Relaxed structures: Fm-3m SrO(100) on R-3m Sr3P2O8(01-12)

6 cells of SrO(100) on 2 of Sr3P2O8(01-12), with [011] along [01-1-1]; the film is strained by −0.1% and −1.8% in the plane and +0.7% along its normal. The learned potential PET-MAD placed the film on the substrate, for up to three pairs of terminations. DFT then relaxed up to 6 Å on each side of the interface, with the rest of the substrate held and the rest of the film rigid, and the same atoms of each slab alone.

The interface (122 O, 20 P and 72 Sr atoms), relaxed in r2SCAN+rVV10:
214
Lattice="0 7.2728 0 -10.7265 0 0 0 0 51.84" pbc="T T F"
O -8.045 3.683 6.575
O -2.681 3.683 6.575
Sr -5.365 3.048 7.061
Sr -0.002 3.048 7.061
O -8.037 6.2 7.183
O -2.674 6.2 7.183
P -8.043 4.766 7.666
P -2.68 4.766 7.666
O -9.35 1.553 8.508
O -6.74 1.552 8.51
O -3.987 1.553 8.508
O -1.377 1.552 8.51
O -9.318 4.544 8.579
O -6.769 4.541 8.582
O -3.955 4.544 8.579
O -1.406 4.541 8.582
Sr -10.725 6.704 8.684
Sr -5.361 6.704 8.684
P -8.045 1.377 9.317
P -2.682 1.377 9.317
O -8.045 7.269 9.999
O -2.681 7.269 9.999
O -8.047 2.47 10.434
O -2.683 2.47 10.434
Sr -10.725 2.969 10.357
Sr -5.362 2.969 10.357
O -5.364 5.542 10.896
O -0.001 5.542 10.896
Sr -8.044 5.032 10.968
Sr -2.681 5.032 10.968
O -5.363 0.746 11.324
O 0 0.746 11.324
P -5.363 6.643 11.989
P 0 6.643 11.989
O -9.469 3.477 12.676
O -6.621 3.477 12.676
O -4.105 3.477 12.676
O -1.258 3.477 12.676
Sr -8.045 1.34 12.773
Sr -2.682 1.34 12.773
O -9.469 6.476 12.87
O -6.621 6.476 12.87
O -4.105 6.476 12.87
O -1.258 6.476 12.87
P -5.363 3.31 13.557
P 0 3.31 13.557
O -5.363 1.927 14.209
O 0 1.927 14.209
Sr -8.045 4.933 14.505
Sr -2.682 4.933 14.505
O -5.363 4.404 14.648
O 0 4.404 14.648
O -8.045 0.253 15.101
O -2.682 0.253 15.101
Sr -5.363 6.997 15.245
Sr 0 6.997 15.245
O -8.045 2.731 15.541
O -2.682 2.731 15.541
P -8.045 1.348 16.192
P -2.682 1.348 16.192
O -9.303 5.454 16.879
O -6.787 5.454 16.879
O -3.939 5.454 16.879
O -1.424 5.454 16.879
Sr -5.363 3.318 16.976
Sr 0 3.318 16.976
O -9.303 1.181 17.073
O -6.787 1.181 17.073
O -3.939 1.181 17.073
O -1.424 1.181 17.073
P -8.045 5.287 17.76
P -2.682 5.287 17.76
O -8.045 3.904 18.411
O -2.682 3.904 18.411
Sr -5.363 6.911 18.707
Sr 0 6.911 18.707
O -8.045 6.382 18.85
O -2.682 6.382 18.85
O -5.363 2.231 19.304
O 0 2.231 19.304
Sr -8.045 1.702 19.447
Sr -2.682 1.702 19.447
O -5.363 4.709 19.744
O 0 4.709 19.744
P -5.363 3.325 20.395
P 0 3.325 20.395
O -9.469 0.159 21.082
O -6.621 0.159 21.082
O -4.105 0.159 21.082
O -1.258 0.159 21.082
Sr -8.045 5.295 21.179
Sr -2.682 5.295 21.179
O -9.469 3.158 21.276
O -6.621 3.158 21.276
O -4.105 3.158 21.276
O -1.258 3.158 21.276
P -10.724 0.006 21.964
P -5.362 7.265 21.957
O -5.391 5.891 22.631
O 0.001 5.903 22.632
Sr -8.015 1.569 22.94
Sr -2.707 1.621 22.938
O -5.37 1.103 23.035
O -10.682 1.108 23.064
O -8.155 4.155 23.533
O -2.697 4.172 23.491
Sr -0.043 3.71 23.599
Sr -5.411 3.654 23.687
O -2.639 6.661 23.846
O -8.131 6.625 24.095
P -2.678 5.305 24.558
P -8.085 5.198 24.698
O -7.019 1.978 25.202
Sr -5.5 7.191 25.232
O -3.919 1.951 25.345
O -1.389 2.067 25.255
Sr -10.715 7.208 25.289
O -6.743 4.995 25.42
O -1.389 5.123 25.387
O -3.969 5.171 25.381
O -9.355 4.993 25.558
P -2.619 1.787 26.187
O -9.243 1.693 26.44
P -7.687 1.706 26.601
O -2.478 0.395 26.787
O -7.128 0.346 27.081
Sr -0.251 3.729 27.058
Sr -5.021 3.825 27.093
O -2.634 2.896 27.258
O -7.261 2.83 27.554
O -4.547 4.705 29.309
O -0.734 4.652 29.267
Sr -2.667 6.689 29.254
Sr -6.358 6.622 29.536
Sr -2.649 2.887 29.736
O -4.457 1.107 29.786
O -0.85 1.106 29.81
Sr -9.772 6.55 29.77
Sr -9.672 2.828 29.889
Sr -6.356 2.843 29.883
O -8.049 4.768 29.97
O -8.067 1.039 30.057
Sr -4.436 1.041 32.282
Sr -0.907 1.053 32.302
O -9.837 2.907 32.333
O -2.664 2.943 32.277
Sr -0.888 4.728 32.334
Sr -4.457 4.753 32.284
O -9.863 6.514 32.328
O -6.204 6.528 32.343
O -2.657 6.49 32.285
Sr -8.012 1.037 32.427
O -6.22 2.905 32.362
Sr -8.008 4.748 32.374
O -8.027 1.077 34.918
O -4.452 1.077 34.918
O -0.876 1.077 34.918
Sr -9.815 2.895 34.918
Sr -6.24 2.895 34.918
Sr -2.664 2.895 34.918
O -8.027 4.713 34.918
O -4.452 4.713 34.918
O -0.876 4.713 34.918
Sr -9.815 6.531 34.918
Sr -6.24 6.531 34.918
Sr -2.664 6.531 34.918
Sr -8.027 1.077 37.511
Sr -4.452 1.077 37.511
Sr -0.876 1.077 37.511
O -9.815 2.895 37.511
O -6.24 2.895 37.511
O -2.664 2.895 37.511
Sr -8.027 4.713 37.511
Sr -4.452 4.713 37.511
Sr -0.876 4.713 37.511
O -9.815 6.531 37.511
O -6.24 6.531 37.511
O -2.664 6.531 37.511
O -8.027 1.077 40.104
O -4.452 1.077 40.104
O -0.876 1.077 40.104
Sr -9.815 2.895 40.104
Sr -6.24 2.895 40.104
Sr -2.664 2.895 40.104
O -8.027 4.713 40.104
O -4.452 4.713 40.104
O -0.876 4.713 40.104
Sr -9.815 6.531 40.104
Sr -6.24 6.531 40.104
Sr -2.664 6.531 40.104
Sr -8.027 1.078 42.697
Sr -4.451 1.078 42.697
Sr -0.876 1.078 42.697
O -9.816 2.896 42.693
O -6.241 2.896 42.693
O -2.665 2.896 42.693
Sr -8.027 4.715 42.697
Sr -4.451 4.715 42.697
Sr -0.876 4.715 42.697
O -9.816 6.533 42.693
O -6.241 6.533 42.693
O -2.665 6.533 42.693
O -8.028 1.073 45.187
O -4.453 1.073 45.187
O -0.877 1.073 45.187
O -8.028 4.709 45.187
O -4.453 4.709 45.187
O -0.877 4.709 45.187
Sr -9.815 2.895 45.263
Sr -6.24 2.895 45.263
Sr -2.664 2.895 45.263
Sr -9.815 6.531 45.263
Sr -6.24 6.531 45.263
Sr -2.664 6.531 45.263

The strained slab of Fm-3m SrO(100) alone (42 O and 42 Sr atoms), relaxed in r2SCAN+rVV10:
84
Lattice="0 7.2728 0 -10.7265 0 0 0 0 28.8" pbc="T T F"
O -8.019 1.056 6.727
O -4.443 1.056 6.727
O -0.868 1.056 6.727
Sr -9.806 2.876 6.666
Sr -6.231 2.876 6.666
Sr -2.655 2.876 6.666
O -8.019 4.693 6.727
O -4.443 4.693 6.727
O -0.868 4.693 6.727
Sr -9.806 6.512 6.666
Sr -6.231 6.512 6.666
Sr -2.655 6.512 6.666
Sr -8.018 1.058 9.225
Sr -4.443 1.058 9.225
Sr -0.867 1.058 9.225
O -9.806 2.876 9.199
O -6.231 2.876 9.199
O -2.655 2.876 9.199
Sr -8.018 4.694 9.225
Sr -4.443 4.694 9.225
Sr -0.867 4.694 9.225
O -9.806 6.512 9.199
O -6.231 6.512 9.199
O -2.655 6.512 9.199
O -8.018 1.058 11.807
O -4.442 1.058 11.807
O -0.867 1.058 11.807
Sr -9.806 2.876 11.807
Sr -6.23 2.876 11.807
Sr -2.655 2.876 11.807
O -8.018 4.694 11.807
O -4.442 4.694 11.807
O -0.867 4.694 11.807
Sr -9.806 6.512 11.807
Sr -6.23 6.512 11.807
Sr -2.655 6.512 11.807
Sr -8.018 1.058 14.4
Sr -4.442 1.058 14.4
Sr -0.867 1.058 14.4
O -9.806 2.876 14.4
O -6.23 2.876 14.4
O -2.655 2.876 14.4
Sr -8.018 4.694 14.4
Sr -4.442 4.694 14.4
Sr -0.867 4.694 14.4
O -9.806 6.512 14.4
O -6.23 6.512 14.4
O -2.655 6.512 14.4
O -8.018 1.058 16.993
O -4.442 1.058 16.993
O -0.867 1.058 16.993
Sr -9.806 2.876 16.993
Sr -6.23 2.876 16.993
Sr -2.655 2.876 16.993
O -8.018 4.694 16.993
O -4.442 4.694 16.993
O -0.867 4.694 16.993
Sr -9.806 6.512 16.993
Sr -6.23 6.512 16.993
Sr -2.655 6.512 16.993
Sr -8.018 1.059 19.586
Sr -4.442 1.059 19.586
Sr -0.867 1.059 19.586
O -9.807 2.877 19.583
O -6.231 2.877 19.583
O -2.656 2.877 19.583
Sr -8.018 4.695 19.586
Sr -4.442 4.695 19.586
Sr -0.867 4.695 19.586
O -9.807 6.514 19.583
O -6.231 6.514 19.583
O -2.656 6.514 19.583
O -8.019 1.054 22.076
O -4.443 1.054 22.076
O -0.868 1.054 22.076
O -8.019 4.69 22.076
O -4.443 4.69 22.076
O -0.868 4.69 22.076
Sr -9.806 2.876 22.152
Sr -6.23 2.876 22.152
Sr -2.655 2.876 22.152
Sr -9.806 6.512 22.152
Sr -6.23 6.512 22.152
Sr -2.655 6.512 22.152
